Relaxed point defects in La3ScO6 (R-3)

Each is one defect in a periodic cell, named by the atoms that it adds and removes. Nearby atoms may have rearranged, and its site needn't be the most stable one. Unless it was free, the lattice is the bulk crystal's, which may come from another functional.

Sc in place of one O atom (La18O35Sc7, charge +4, atomic moments summing to 0.4 μB), relaxed in r2SCAN:
60
Lattice="5.0038 -8.6668 0 -5.0038 -8.6668 0 0 0 -11.4247" pbc="T T T"
Sc -4.992 -8.684 -11.366
O -1.144 -13.166 -10.816
O 1.62 -12.104 -10.727
O 0.847 -15.594 -10.511
O -0.706 -9.83 -10.53
O 3.381 -8.448 -10.072
La 1.582 -3.839 -10.055
O 0.697 -1.494 -10.131
La 0.968 -8.119 -9.982
La -2.225 -5.483 -9.637
Sc 0.023 -11.516 -9.415
La 3.548 -10.622 -9.036
La -2.466 -9.117 -9.029
O 1.704 -6.005 -8.978
La -0.995 -15.08 -8.949
O -0.965 -7.223 -8.863
O -0.501 -4.167 -8.913
O 1.255 -10.155 -8.478
O 0.714 -13.382 -8.445
O -1.859 -11.36 -8.446
Sc 0.154 -5.821 -7.567
O 3.861 -10.198 -6.813
O -3.083 -9.023 -6.79
O -0.672 -15.632 -6.741
O -1.681 -5.581 -6.463
O 0.705 -7.421 -6.349
O 1.104 -4.524 -6.271
La 0.939 -13.882 -6.119
La -2.464 -11.281 -6.098
La 1.587 -9.652 -6.14
Sc 0.029 -0.062 -5.72
La -1.49 -7.786 -5.35
La 2.504 -6.232 -5.28
La -0.916 -3.552 -5.301
O -0.586 -10.054 -5.15
O 1.691 -11.861 -4.976
O -1.041 -13.007 -4.816
O -3.777 -7.208 -4.694
O 0.702 -1.818 -4.681
O 3.149 -8.482 -4.588
Sc -0.001 -11.481 -3.81
O 1.669 -6.131 -3.053
O -1.228 -7.291 -2.986
O -0.777 -4.029 -2.995
O -1.792 -11.201 -2.588
La -3.412 -6.765 -2.49
O 0.996 -10.227 -2.441
La 2.363 -8.361 -2.372
La 0.827 -2.17 -2.416
O 0.527 -13.187 -2.033
La -1.9 -13.39 -1.905
Sc -0.124 -5.81 -1.898
La 2.579 -11.853 -1.533
La -1 -9.264 -1.387
O 3.902 -9.849 -1.284
O -3.406 -8.815 -1.346
O 1.061 -4.234 -0.905
O 0.621 -7.527 -0.81
O -2.066 -5.496 -0.74
Sc 0.611 -13.74 -0.071

Sc in place of one O atom (La18O35Sc7, charge -2, atomic moments summing to 0.2 μB), loosely relaxed in r2SCAN:
60
Lattice="5.0038 -8.6668 0 -5.0038 -8.6668 0 0 0 -11.4247" pbc="T T T"
O -1.186 -13.016 -10.716
O -0.694 -9.817 -10.671
O 1.897 -11.798 -10.601
O 3.284 -8.505 -10.161
O 0.615 -1.614 -10.226
O -3.939 -7.351 -10.126
La 1.507 -3.797 -10.016
La 0.921 -8.156 -9.939
La -2.486 -5.431 -9.95
Sc -0.008 -11.558 -9.626
La -0.964 -15.024 -9.365
La -2.548 -9.053 -9.16
La 3.484 -10.647 -9.08
O 1.684 -6.052 -9.075
O -0.655 -4.234 -9.051
O -1.051 -7.151 -9.039
O 0.613 -13.335 -8.558
O -1.827 -11.328 -8.576
O 1.124 -10.119 -8.429
Sc 0.004 -5.811 -7.743
O -2.735 -9.004 -6.799
O 3.641 -10.512 -6.717
O 1.076 -4.485 -6.572
O -1.722 -5.54 -6.546
O 0.557 -7.314 -6.368
Sc 0.344 -0.787 -6.384
La 0.934 -13.657 -6.269
La -2.216 -11.343 -6.301
La 1.534 -9.538 -6.122
La -1.553 -7.669 -5.251
La -0.943 -3.668 -5.281
La 2.172 -5.962 -5.153
O -0.582 -9.96 -5.067
O -1.032 -12.892 -4.988
O 1.678 -11.772 -5.035
O 0.9 -2.224 -4.925
Sc -0.351 -16.228 -4.676
O -3.614 -6.548 -4.613
O 2.745 -8.264 -4.536
Sc 0.032 -11.491 -3.754
O -0.737 -3.941 -2.961
O -1.199 -7.18 -2.936
O 1.707 -5.944 -2.899
La 0.925 -2.126 -2.551
O -1.715 -11.21 -2.534
O 0.641 -12.989 -2.362
O 1.049 -10.123 -2.438
La 2.506 -8.182 -2.19
La -3.501 -6.617 -2.212
Sc -0.038 -5.669 -1.831
La -1.576 -13.44 -1.585
La 2.49 -11.81 -1.456
La -0.954 -9.166 -1.502
O 3.97 -9.931 -1.367
O -3.294 -8.855 -1.222
O -0.683 -15.645 -0.998
O 1.139 -4.176 -0.851
O 0.657 -7.455 -0.755
O -1.908 -5.431 -0.786
Sc 0.01 -0.051 -0.021

Sc in place of one O atom (La18O35Sc7, charge -4, atomic moments summing to 0.3 μB), loosely relaxed in r2SCAN:
60
Lattice="5.0038 -8.6668 0 -5.0038 -8.6668 0 0 0 -11.4247" pbc="T T T"
O -1.159 -13.019 -10.702
O -0.694 -9.831 -10.67
O 1.907 -11.782 -10.598
O 0.652 -1.624 -10.254
O 3.276 -8.529 -10.172
O -3.92 -7.337 -10.14
La 0.919 -8.177 -9.955
La -2.485 -5.417 -9.966
La 1.549 -3.804 -10.007
Sc 0.013 -11.557 -9.629
La -0.957 -15.068 -9.329
La -2.591 -9.033 -9.098
O -1.057 -7.154 -9.098
O 1.685 -6.075 -9.143
O -0.632 -4.239 -9.122
La 3.552 -10.631 -9.037
O 0.621 -13.335 -8.571
O -1.779 -11.317 -8.573
O 1.154 -10.128 -8.427
Sc 0.003 -5.82 -7.792
O 3.65 -10.547 -6.674
O -2.685 -8.99 -6.734
O -1.762 -5.541 -6.66
O 1.097 -4.476 -6.707
O 0.562 -7.359 -6.493
Sc 0.376 -0.828 -6.351
La 0.909 -13.631 -6.283
La -2.204 -11.354 -6.309
La 1.551 -9.55 -6.125
La -0.934 -3.741 -5.26
La -1.507 -7.613 -5.239
La 2.055 -5.919 -5.121
O 1.674 -11.79 -5.016
O -0.543 -9.932 -5.041
O -1.05 -12.861 -4.929
O 0.939 -2.341 -4.892
Sc -0.425 -16.174 -4.733
O -3.626 -6.538 -4.651
O 2.665 -8.214 -4.553
Sc 0.028 -11.479 -3.75
O -1.251 -7.216 -2.899
O -0.765 -3.886 -2.918
O 1.729 -5.954 -2.825
La 0.913 -2.11 -2.559
O -1.716 -11.195 -2.507
O 1.054 -10.114 -2.42
O 0.63 -12.977 -2.344
La 2.551 -8.174 -2.189
La -3.553 -6.632 -2.238
Sc -0.06 -5.664 -1.87
La -1.587 -13.431 -1.566
La -0.958 -9.155 -1.485
La 2.485 -11.809 -1.438
O 3.968 -9.934 -1.322
O -3.307 -8.845 -1.229
O -0.686 -15.625 -0.915
O 0.644 -7.467 -0.756
O -1.933 -5.43 -0.797
O 1.126 -4.172 -0.841
Sc 0.022 -0.049 -0.004
